Relaxed structures from a DFT study of these cases:
- an O vacancy with 2 N in place of 2 O beside it near the interface of amorphous Al2O3 on amorphous InGaZnO4
- an O vacancy near the interface of amorphous Al2O3 on amorphous InGaZnO4

They can include metastable forms and reference structures, such as a clean host or a free molecule. Learned potentials proposed many of the starting structures, and made any amorphous part.

A periodic cell (Al52Ga20In20N2O155Zn20, charge +2), relaxed in r2SCAN:
269
Lattice="11 0 0 0 11 0 0 0 25.6374" pbc="T T T"
O 7.551 9.501 0.202
O 0.271 9.93 0.197
Ga 8.266 3.752 0.299
In 2.555 3.954 0.478
Zn 6.905 0.279 0.6
Zn 3.547 0.55 0.649
O 5.682 7.2 0.627
In 3.56 7.518 1.039
In 9.392 9.094 1.044
O 5.843 3.227 1.148
Ga 5.675 5.313 1.066
O 8.958 5.316 1.089
O 1.375 7.725 1.106
In 10.938 6.142 1.169
O 3.821 5.395 1.296
O 3.344 9.806 1.547
O 3.092 2.208 1.624
O 9.047 2.646 1.59
Zn 10.952 2.899 1.611
O 0.403 0.977 1.718
Zn 1.462 9.651 1.803
O 0.927 4.453 2.18
O 5.822 0.274 2.299
Ga 5.802 2.103 2.544
O 9.652 7.535 2.527
O 8.822 10.568 2.496
O 6.389 5.553 2.854
Zn 8.45 5.794 2.954
Ga 10.397 0.294 3.083
O 4.311 7.699 3.07
Ga 2.862 2.01 3.419
In 4.301 9.875 3.429
Zn 8.844 2.849 3.498
O 0.433 9.72 3.492
O 1.056 6.691 3.7
O 7.152 2.04 3.822
O 4.616 2.66 3.887
Zn 5.017 4.663 3.976
Ga 1.37 4.849 3.971
Ga 10.748 7.975 3.96
O 2.936 0.339 4.127
In 7.399 10.884 4.136
Zn 2.869 7.119 4.221
O 9.346 4.513 4.263
In 6.027 7.303 4.3
O 1.679 2.99 4.385
O 10.125 1.447 4.499
O 6.02 9.38 4.478
O 3.244 5.194 4.577
O 7.93 6.87 4.99
Zn 1.639 10.186 5.027
O 2.979 8.81 5.127
Ga 5.769 2.377 5.486
O 6.202 4.195 5.533
O 8.756 10.014 5.516
Zn 0.149 2.945 5.672
O 10.668 8.1 5.768
O 0.895 4.877 5.907
O 6.69 0.889 6.003
In 8.251 4.957 5.955
O 5.168 6.809 6.221
In 2.862 4.012 6.377
In 9.801 0.504 6.471
O 4.221 2.291 6.612
In 8.676 8.175 6.586
Zn 0.308 6.51 6.695
O 0.878 10.727 6.741
In 3.912 8.279 6.901
Zn 2.804 0.929 7.12
O 9.774 2.587 7.08
O 1.553 2.513 7.205
O 4.21 10.376 7.328
O 9.412 6.243 7.366
Zn 5.671 5.353 7.467
O 1.784 7.638 7.628
In 6.434 10.753 7.695
O 7.42 4.382 7.832
O 7.145 8.736 7.944
Ga 0.917 9.281 7.916
O 4.047 4.453 8.065
O 8.509 0.357 8.161
In 8.088 2.476 8.539
Ga 4.517 2.689 8.593
O 10.252 9.01 8.694
O 6.117 1.774 8.789
In 0.267 2.986 8.788
Zn 8.542 5.475 9.008
O 4.211 8.254 9.024
O 3.384 1.199 9.161
Ga 3.92 10.204 9.211
O 2.048 9.789 9.359
Zn 2.446 7.467 9.534
O 6.146 6.046 9.591
O 0.012 1.103 9.661
O 9.45 3.716 9.694
In 6.233 8.121 9.754
O 5.72 10.27 9.828
In 9.434 10.842 9.99
Zn 1.727 0.514 10.162
O 1.561 3.866 10.184
Ga 10.233 7.855 10.167
O 8.818 6.73 10.418
O 4.636 3.402 10.504
O 8.122 1.377 10.635
O 0.826 7.091 10.61
Zn 6.199 1.017 10.733
Ga 5 5.209 10.739
O 3.412 6.287 10.829
Ga 2.926 3.018 11.135
O 9.756 9.269 11.329
In 9.218 2.846 11.656
In 1.411 5.433 11.734
O 2.355 1.387 11.758
O 3.317 9.31 11.978
Zn 8.854 5.729 12.095
Ga 4.047 7.478 12.115
O 5.814 8.253 12.124
O 10.521 4.573 12.404
O 5.503 0.741 12.484
O 7.804 4.135 12.524
O 10.29 1.338 12.631
O 2.784 4.124 12.606
O 5.332 5.754 12.587
Ga 1.104 1.381 13.05
Zn 4.932 9.987 12.958
Ga 9.582 8.754 13.08
O 8.406 7.29 13.275
Ga 2.031 9.069 13.314
Ga 6.543 6.977 13.43
O 2.912 7.28 13.527
Zn 4.287 4.31 13.731
O 0.293 8.218 13.656
O 1.266 10.762 13.907
Ga 5.947 1.407 14.13
Al 10.887 4.2 14.132
O 8.934 10.108 14.112
O 7.781 1.856 14.156
O 0.814 2.694 14.301
Al 7.519 3.708 14.251
O 0.937 5.576 14.386
In 9.65 1.122 14.665
N 5.551 3.15 14.703
O 9.311 3.849 14.886
O 7.178 5.528 14.92
N 5.818 10.485 14.875
O 3.023 9.297 14.987
Al 0.489 7.143 15.08
O 5.555 7.53 15.061
Al 3.56 7.557 15.248
Al 7.581 10.042 15.221
O 3.95 5.714 15.381
Al 1.867 10.481 15.617
O 2.873 3.508 15.806
Al 5.635 5.732 15.947
Al 2.2 5.175 15.961
O 9.988 7.348 16.025
O 7.877 8.443 16.011
Al 1.287 2.59 16.105
Al 8.364 6.485 16.11
O 1.946 7.09 16.087
O 2.178 1.079 16.176
Al 4.518 3.103 16.327
O 0.348 9.749 16.347
O 10.499 1.879 16.42
O 0.492 4.256 16.443
O 5.532 9.947 16.364
O 8.539 10.788 16.527
Al 9.642 9.14 16.648
Al 9.726 3.547 16.708
Al 6.2 8.243 16.739
O 7.914 2.63 17.135
O 5.589 4.34 17.093
O 8.711 5.038 17.131
O 6.74 6.568 17.203
O 4.147 7.855 17.2
O 2.681 10.247 17.55
O 4.345 1.952 17.666
Al 7.211 4.118 17.726
Al 4.234 9.555 17.719
Al 7.957 0.992 17.753
O 2.477 5.292 17.764
Al 2.662 1.175 18.011
O 1.475 2.568 18.072
Al 2.678 7 18.11
Al 0.991 9.676 18.052
O 6.449 0.476 18.508
O 10.152 3.48 18.534
Al 1.069 4.382 18.45
O 1.297 8.045 18.535
O 6.613 8.641 18.491
O 10.026 9.142 18.453
Al 10.858 1.839 18.789
O 10.989 5.778 18.763
O 0.775 0.203 18.873
O 9.287 0.903 18.89
Al 7.129 6.931 19.028
Al 9.363 5.074 19.208
O 8.858 6.91 19.202
Al 10.646 7.445 19.215
Al 5.142 1.57 19.311
O 7.449 4.761 19.33
O 4.494 9.466 19.515
O 3.386 0.977 19.693
Al 6.334 10.01 19.735
Al 9.462 10.354 19.689
O 3.39 6.842 19.771
O 1.79 4.313 20.215
O 5.884 6.464 20.194
O 5.966 2.858 20.323
O 7.954 10.137 20.449
O 0.439 1.934 20.513
Al 4.743 7.824 20.622
Al 6.099 4.698 20.721
Al 0.926 0.212 20.768
O 5.556 0.433 20.768
O 2.085 9.84 20.811
Al 3.757 10.61 20.849
O 9.732 4.785 20.92
Al 2.892 5.547 20.88
O 0.051 7.525 20.93
O 10.42 10.345 21.101
O 6.125 8.825 21.326
Al 1.297 3.11 21.425
O 4.317 4.638 21.511
Al 1.639 8.212 21.719
Al 6.553 1.723 21.755
Al 0.024 5.834 21.79
O 3.573 8.226 21.947
O 1.797 6.325 22.04
Al 7.522 9.623 22.092
O 8.226 2.389 22.203
O 7.135 4.921 22.241
O 2.671 2.501 22.426
Al 8.821 4.255 22.361
O 0.973 0.45 22.566
O 0.439 4.056 22.608
O 3.853 0.001 22.673
O 6.915 0.126 22.919
Al 4.103 3.464 22.854
Al 10.56 10.241 22.901
O 5.58 2.497 23.046
O 8.989 9.097 22.971
O 9.751 5.983 23.065
O 0.717 8.838 23.238
Al 2.454 0.908 23.278
O 4.972 6.413 23.575
Al 4.108 7.892 23.578
Al 6.539 5.775 23.69
Al 5.307 10.838 23.689
Al 8.694 1.775 23.826
Al 9.234 7.49 23.758
O 9.954 0.552 24.167
O 9.291 3.579 24.159
O 7.534 7.181 24.169
O 5.338 9.123 24.176
Al 0.079 3.971 24.302
O 4.021 3.509 24.634
O 2.804 8.057 24.722
O 2.15 0.585 24.942
Al 5.686 2.691 24.962
Al 1.021 8.393 24.984
O 7.476 1.98 25.123
O 6.667 4.614 25.067
O 5.171 0.842 25.159
O 0.974 5.172 25.206
O 10.23 7.683 25.221
Al 6.527 8.249 25.179
O 0.547 2.599 25.313
Al 0.433 0.765 25.475

A periodic cell (Al52Ga20In20N2O155Zn20, charge +2), relaxed in r2SCAN:
269
Lattice="11 0 0 0 11 0 0 0 25.6374" pbc="T T T"
O 7.601 9.493 0.248
Ga 8.283 3.745 0.303
O 0.292 9.915 0.269
In 2.585 3.922 0.511
Zn 6.888 0.251 0.585
Zn 3.63 0.486 0.655
O 5.71 7.189 0.675
Ga 5.698 5.29 1.121
O 8.973 5.299 1.121
In 3.567 7.482 1.085
O 1.388 7.693 1.14
In 9.421 9.069 1.129
O 5.89 3.221 1.189
In 10.96 6.122 1.177
O 3.843 5.37 1.334
O 3.364 9.72 1.533
O 3.104 2.162 1.605
O 9.064 2.681 1.633
Zn 10.972 2.854 1.658
O 0.418 0.948 1.779
Zn 1.497 9.606 1.864
O 5.642 0.279 2.127
O 0.916 4.427 2.193
Ga 5.798 2.045 2.551
O 9.683 7.477 2.589
O 8.865 10.503 2.613
O 6.395 5.52 2.917
Zn 8.461 5.75 2.995
O 4.335 7.654 3.125
Ga 10.447 0.248 3.168
Ga 2.867 1.925 3.392
In 4.416 9.847 3.368
Zn 8.806 2.741 3.547
O 0.459 9.65 3.541
O 1.111 6.646 3.748
O 7.129 1.881 3.834
O 4.604 2.596 3.889
Zn 5.01 4.607 4.027
Ga 1.345 4.779 3.975
Ga 10.79 7.904 4.029
O 2.974 0.233 4.053
O 9.274 4.437 4.259
Zn 2.931 7.037 4.305
In 6.081 7.281 4.349
O 6.17 9.351 4.338
O 1.664 2.881 4.353
In 7.597 10.839 4.375
O 10.047 1.385 4.543
O 3.204 5.093 4.576
Zn 1.727 10.101 5.012
O 7.954 6.81 5.093
O 3.035 8.717 5.199
Ga 5.676 2.23 5.507
Zn 0.063 2.745 5.619
O 6.159 4.045 5.564
O 0.774 4.707 5.848
O 10.712 7.965 5.846
O 8.883 10.001 5.791
In 8.255 4.861 5.996
O 6.595 0.764 6.068
O 5.09 6.691 6.154
In 2.729 3.823 6.311
O 4.055 2.083 6.546
In 8.711 8.099 6.746
O 0.933 10.559 6.73
Zn 0.27 6.303 6.751
In 9.885 0.383 6.961
In 3.883 8.114 7.024
O 9.606 2.53 7.083
Zn 2.697 0.666 7.155
O 1.408 2.366 7.184
Zn 5.593 5.224 7.376
O 9.401 6.081 7.444
O 4.135 10.169 7.491
O 1.785 7.365 7.621
Ga 0.812 8.969 7.74
O 7.344 4.332 7.824
In 6.299 10.624 7.782
O 3.947 4.314 7.947
O 6.968 8.589 7.867
O 8.319 0.271 8.416
Ga 4.294 2.498 8.481
O 10.108 8.777 8.469
In 7.906 2.426 8.551
O 5.935 1.692 8.683
In 0.074 3.014 8.702
O 3.223 0.976 9.121
Zn 8.407 5.432 9.079
O 10.801 0.948 9.191
O 4.125 8.057 9.154
O 1.833 9.524 9.259
O 5.922 5.891 9.4
Ga 3.77 9.93 9.487
Zn 2.236 7.385 9.626
O 9.299 3.719 9.696
Zn 1.471 0.338 9.837
In 6.241 7.972 9.75
O 5.649 10.161 9.905
O 1.4 3.965 9.977
Ga 9.964 7.889 10.105
O 4.306 3.218 10.287
O 8.336 6.97 10.309
In 9.269 0.125 10.367
Ga 4.667 5.008 10.354
O 0.47 6.927 10.487
Zn 5.918 1.024 10.595
O 7.794 1.602 10.681
O 3.165 6.139 10.834
Ga 2.626 3.04 10.993
O 9.681 9.325 11.284
O 1.967 1.389 11.45
O 3.173 9.649 11.571
In 8.97 2.974 11.728
In 1.026 5.299 11.677
O 5.886 7.792 12.012
O 5.014 1.399 12.248
O 5.156 5.157 12.242
Zn 7.745 6.404 12.181
Ga 4.296 6.796 12.226
O 10.055 0.932 12.274
Zn 3.488 0.345 12.363
O 10.826 3.612 12.372
O 2.587 3.951 12.608
O 7.911 4.568 12.579
Ga 0.738 1.364 12.813
Ga 2.252 9.08 13.109
Ga 9.725 9.116 13.131
O 8.233 7.967 13.338
O 3.149 7.433 13.413
Zn 4.296 3.861 13.49
O 0.471 8.427 13.472
O 7.923 2.106 13.582
Ga 6.493 8.673 13.595
O 1.757 10.951 13.643
Ga 6.175 1.359 13.684
O 0.221 5.728 13.651
N 6.45 10.5 14.07
Al 7.539 3.866 14.194
Al 10.894 4.044 14.15
O 0.525 2.29 14.382
N 5.706 3.02 14.629
O 9.576 10.189 14.626
Al 0.442 7.109 14.68
In 9.488 1.292 14.816
O 9.284 3.712 14.977
O 7.337 5.522 15.006
O 3.096 9.315 14.951
O 5.704 7.747 15.183
O 4.07 5.825 15.302
Al 3.565 7.611 15.255
Al 1.989 10.571 15.442
O 3.041 3.514 15.679
O 1.867 6.884 15.654
O 9.971 7.447 15.695
Al 5.755 5.933 15.786
Al 6.971 10.43 15.809
O 0.662 4.322 15.888
Al 2.421 5.176 15.982
Al 8.51 6.467 16.026
Al 1.365 2.593 16.057
O 2.297 1.115 16.154
Al 9.814 9.225 16.213
O 0.551 9.82 16.248
O 8.011 0.705 16.261
Al 4.705 3.143 16.265
O 7.977 8.98 16.302
O 10.574 1.984 16.667
Al 9.749 3.621 16.789
O 5.594 9.886 16.805
O 5.656 4.511 16.959
Al 6.465 8.322 17.002
O 8.988 5.236 17.197
O 6.971 6.623 17.203
O 3.984 7.795 17.254
O 8.017 3.007 17.405
O 2.799 10.349 17.627
O 4.488 2.068 17.665
Al 7.262 4.545 17.676
O 2.507 5.329 17.759
Al 4.225 9.462 17.82
Al 7.937 1.347 17.886
Al 2.814 1.23 17.964
O 1.647 2.694 17.993
Al 1.079 9.755 17.954
Al 2.75 6.984 18.299
O 10.155 9.233 18.315
O 10.413 3.65 18.533
O 1.416 8.122 18.483
O 6.545 0.599 18.632
Al 10.956 1.88 18.626
Al 1.22 4.407 18.655
O 0.844 0.266 18.821
O 9.346 0.979 18.847
O 6.725 8.558 18.761
O 0.197 5.888 18.851
Al 9.54 5.202 19.214
Al 10.781 7.585 19.206
Al 5.219 1.671 19.344
Al 7.305 6.937 19.28
O 9.043 7.01 19.335
O 7.516 5 19.352
O 4.568 9.481 19.612
Al 9.529 10.395 19.593
O 3.484 1.074 19.688
Al 6.403 10.079 19.808
O 3.468 6.836 19.905
O 1.921 4.337 20.337
O 0.53 2.002 20.415
O 6.068 2.952 20.364
O 5.964 6.527 20.39
O 8.047 10.202 20.464
Al 0.973 0.27 20.701
Al 4.839 7.9 20.733
O 5.612 0.515 20.835
Al 6.166 4.754 20.819
O 2.164 9.917 20.836
O 9.818 4.835 20.926
O 0.206 7.605 20.939
Al 3.817 10.708 20.852
O 10.487 10.369 21.04
Al 2.979 5.584 21.056
Al 1.329 3.088 21.479
O 6.19 8.932 21.455
O 4.399 4.665 21.627
Al 6.634 1.79 21.782
Al 0.08 5.903 21.813
Al 1.727 8.296 21.778
O 3.618 8.245 22.025
Al 7.637 9.7 22.114
O 8.314 2.422 22.221
O 1.83 6.352 22.153
O 7.236 4.942 22.302
Al 8.934 4.28 22.391
O 0.996 0.544 22.516
O 2.717 2.517 22.484
O 0.421 4.022 22.638
O 3.898 0.023 22.684
Al 4.156 3.453 22.915
Al 10.626 10.292 22.862
O 7.024 0.184 22.971
O 9.079 9.124 22.976
O 5.658 2.537 23.079
O 9.802 6.038 23.066
Al 2.481 0.898 23.296
O 0.793 8.922 23.276
O 5.045 6.459 23.638
Al 6.606 5.79 23.74
Al 4.152 7.924 23.655
Al 5.373 10.85 23.666
Al 8.725 1.758 23.842
Al 9.275 7.527 23.788
O 10.011 0.555 24.175
O 9.331 3.591 24.21
O 7.59 7.202 24.223
O 5.372 9.158 24.247
Al 0.124 3.923 24.346
O 4.07 3.513 24.682
O 2.823 8.037 24.766
O 2.176 0.528 24.953
Al 5.728 2.693 24.996
Al 1.05 8.411 25.023
O 5.205 0.863 25.117
O 6.697 4.622 25.108
O 7.523 1.985 25.156
O 1.012 5.137 25.232
Al 6.559 8.252 25.229
O 10.269 7.686 25.251
O 0.587 2.561 25.364
Al 0.475 0.73 25.522

A periodic cell (Al52Ga20In20N2O155Zn20, charge +2), relaxed in r2SCAN:
269
Lattice="11 0 0 0 11 0 0 0 25.6374" pbc="T T T"
O 7.598 9.495 0.245
Ga 8.291 3.746 0.291
O 0.289 9.919 0.258
In 2.591 3.944 0.505
Zn 6.888 0.245 0.63
Zn 3.604 0.513 0.672
O 5.719 7.191 0.662
Ga 5.702 5.298 1.105
O 8.986 5.305 1.098
In 3.589 7.514 1.077
O 1.403 7.711 1.133
In 9.423 9.092 1.108
O 5.874 3.234 1.179
In 10.969 6.141 1.168
O 3.848 5.392 1.326
O 3.093 2.185 1.622
O 9.082 2.708 1.636
Zn 10.993 2.872 1.649
O 3.358 9.767 1.574
O 0.406 0.96 1.769
Zn 1.486 9.627 1.855
O 5.704 0.288 2.22
O 0.925 4.453 2.178
Ga 5.802 2.082 2.555
O 9.659 7.503 2.562
O 8.843 10.551 2.579
O 6.415 5.547 2.896
Zn 8.465 5.77 2.965
O 4.363 7.687 3.1
Ga 10.423 0.285 3.16
Ga 2.867 1.987 3.417
In 4.367 9.883 3.433
O 0.427 9.683 3.515
Zn 8.835 2.803 3.552
O 1.085 6.691 3.697
O 7.152 1.973 3.816
O 4.613 2.661 3.879
Zn 5.02 4.668 4.014
Ga 1.343 4.837 3.958
Ga 10.755 7.935 4.003
O 2.951 0.311 4.124
Zn 2.911 7.085 4.219
O 9.309 4.499 4.263
In 6.094 7.319 4.332
In 7.532 10.89 4.298
O 1.653 2.96 4.353
O 6.123 9.39 4.409
O 3.212 5.162 4.544
O 10.078 1.427 4.556
Zn 1.666 10.128 5.003
O 7.966 6.882 5.089
O 3.004 8.765 5.117
Ga 5.697 2.335 5.497
Zn 0.066 2.88 5.622
O 6.188 4.139 5.558
O 8.836 10.07 5.737
O 0.804 4.837 5.846
O 10.694 8.048 5.81
O 6.624 0.865 6.017
In 8.272 4.945 5.994
O 5.105 6.745 6.143
In 2.748 3.963 6.314
O 4.079 2.232 6.519
In 8.723 8.188 6.729
O 0.915 10.654 6.717
In 9.867 0.498 6.83
Zn 0.29 6.432 6.759
In 3.862 8.17 6.933
Zn 2.675 0.851 7.016
O 9.642 2.633 7.063
O 1.423 2.49 7.152
O 4.193 10.284 7.268
Zn 5.607 5.317 7.416
O 9.419 6.186 7.438
O 1.771 7.531 7.627
In 6.374 10.741 7.717
O 7.375 4.43 7.836
Ga 0.804 9.131 7.818
O 7.007 8.72 7.88
O 3.939 4.423 7.972
O 8.371 0.358 8.363
In 7.994 2.523 8.53
Ga 4.315 2.639 8.475
O 10.113 8.847 8.524
O 5.979 1.824 8.604
In 0.167 3.07 8.755
O 3.246 1.1 9.002
O 4.136 8.216 9.048
Zn 8.48 5.496 9.077
Ga 3.789 10.139 9.113
O 10.858 1.005 9.18
O 1.905 9.697 9.276
O 5.875 5.997 9.38
O 9.382 3.801 9.682
Zn 2.244 7.562 9.655
In 6.231 8.048 9.695
Zn 1.539 0.506 9.91
O 5.533 10.318 9.893
O 1.547 3.906 10.053
Ga 9.937 7.894 10.141
In 9.338 0.15 10.335
O 8.281 6.992 10.333
O 4.447 3.313 10.364
Zn 5.943 1.369 10.517
Ga 4.678 5.161 10.465
O 0.471 6.959 10.484
O 7.872 1.669 10.615
O 3.148 6.26 10.807
Ga 2.766 2.987 11.139
O 9.622 9.334 11.308
O 2.104 1.342 11.536
In 9.06 2.967 11.726
In 1.134 5.336 11.695
O 3.185 9.132 11.716
Zn 4.743 10.227 11.888
O 5.718 8.357 12.001
Ga 4.113 7.278 12.103
O 10.133 0.991 12.225
O 5.115 1.057 12.175
O 5.307 5.692 12.223
Zn 7.504 6.255 12.153
O 10.848 3.717 12.347
O 2.758 4.098 12.605
O 7.839 4.44 12.56
Ga 0.858 1.213 12.847
Ga 9.672 8.987 13.133
O 8.16 7.823 13.312
Ga 2.152 9.048 13.255
Zn 4.428 4.259 13.531
O 3.027 7.302 13.535
O 0.381 8.3 13.503
O 7.926 2.01 13.614
Ga 6.136 1.356 13.671
O 0.36 5.663 13.733
Ga 6.535 8.628 13.717
O 1.483 10.748 13.773
Al 10.92 4.001 14.132
Al 7.55 3.785 14.202
N 6.411 10.481 14.155
O 0.569 2.274 14.343
N 5.682 3.045 14.568
O 9.496 10.101 14.594
In 9.519 1.218 14.795
Al 0.444 7.042 14.757
O 9.3 3.672 14.95
O 7.33 5.456 15.016
O 3.067 9.256 15.039
O 5.683 7.684 15.218
O 4.064 5.735 15.326
Al 3.525 7.534 15.295
Al 1.929 10.501 15.507
O 2.992 3.459 15.731
O 9.936 7.389 15.723
Al 5.755 5.864 15.813
O 1.844 6.831 15.79
Al 6.939 10.415 15.896
O 0.611 4.254 15.962
Al 2.383 5.104 16.031
Al 8.494 6.393 16.043
Al 1.359 2.531 16.055
O 2.291 1.055 16.16
Al 4.677 3.096 16.224
Al 9.752 9.175 16.197
O 8.084 0.607 16.305
O 7.924 8.922 16.307
O 0.475 9.765 16.3
O 10.581 1.914 16.65
Al 9.794 3.582 16.764
O 5.551 9.837 16.843
O 5.658 4.431 16.959
Al 6.415 8.259 17.018
O 8.984 5.173 17.212
O 6.955 6.562 17.22
O 3.982 7.729 17.283
O 8.031 2.945 17.374
O 4.5 2.004 17.633
Al 7.264 4.462 17.68
O 2.739 10.295 17.659
O 2.508 5.253 17.805
Al 4.171 9.407 17.838
Al 2.832 1.19 17.948
Al 7.961 1.303 17.9
O 1.635 2.614 18.021
Al 1.017 9.693 18
Al 2.721 6.924 18.309
O 10.122 9.164 18.379
O 10.411 3.589 18.539
O 1.394 8.066 18.517
O 6.555 0.551 18.624
Al 10.955 1.825 18.647
Al 1.212 4.338 18.677
O 6.717 8.503 18.77
O 0.77 0.187 18.877
O 9.339 0.959 18.897
O 0.19 5.829 18.885
Al 9.53 5.133 19.225
Al 10.752 7.529 19.227
Al 5.224 1.62 19.328
Al 7.292 6.875 19.273
O 7.501 4.928 19.356
O 9.026 6.933 19.354
O 4.557 9.436 19.619
Al 9.537 10.365 19.624
O 3.494 1.025 19.672
Al 6.402 10.026 19.807
O 3.457 6.798 19.913
O 0.531 1.963 20.441
O 6.052 2.902 20.365
O 1.922 4.292 20.353
O 5.951 6.476 20.384
O 8.041 10.163 20.474
Al 0.954 0.231 20.734
Al 4.833 7.857 20.731
O 5.612 0.466 20.831
Al 6.154 4.707 20.812
O 9.807 4.776 20.943
O 2.157 9.891 20.86
Al 3.817 10.67 20.858
O 0.186 7.561 20.961
Al 2.976 5.546 21.06
O 10.468 10.337 21.088
Al 1.335 3.051 21.495
O 6.188 8.883 21.46
O 4.395 4.628 21.635
Al 6.623 1.746 21.78
Al 0.076 5.845 21.827
Al 1.721 8.267 21.785
O 3.613 8.22 22.023
Al 7.627 9.666 22.122
O 8.295 2.392 22.226
O 1.826 6.329 22.15
O 7.217 4.91 22.301
Al 8.903 4.239 22.393
O 0.986 0.514 22.549
O 2.721 2.476 22.491
O 0.453 4.016 22.645
O 3.902 10.997 22.698
Al 4.155 3.415 22.917
Al 10.613 10.266 22.893
O 7.022 0.16 22.979
O 9.068 9.103 23
O 5.648 2.486 23.088
O 9.798 6.002 23.078
Al 2.481 0.866 23.305
O 0.788 8.894 23.281
O 5.04 6.45 23.635
Al 4.162 7.922 23.649
Al 6.6 5.78 23.731
Al 5.375 10.848 23.689
Al 8.707 1.731 23.848
Al 9.281 7.5 23.791
O 9.997 0.541 24.193
O 9.329 3.569 24.199
O 7.591 7.186 24.218
O 5.381 9.15 24.245
Al 0.12 3.929 24.343
O 4.073 3.502 24.682
O 2.839 8.059 24.767
O 2.172 0.526 24.967
Al 5.728 2.68 25.004
Al 1.058 8.409 25.024
O 6.704 4.617 25.1
O 5.205 0.847 25.157
O 7.52 1.979 25.171
O 1.013 5.146 25.222
Al 6.571 8.247 25.218
O 10.275 7.681 25.251
O 0.589 2.567 25.356
Al 0.464 0.739 25.517
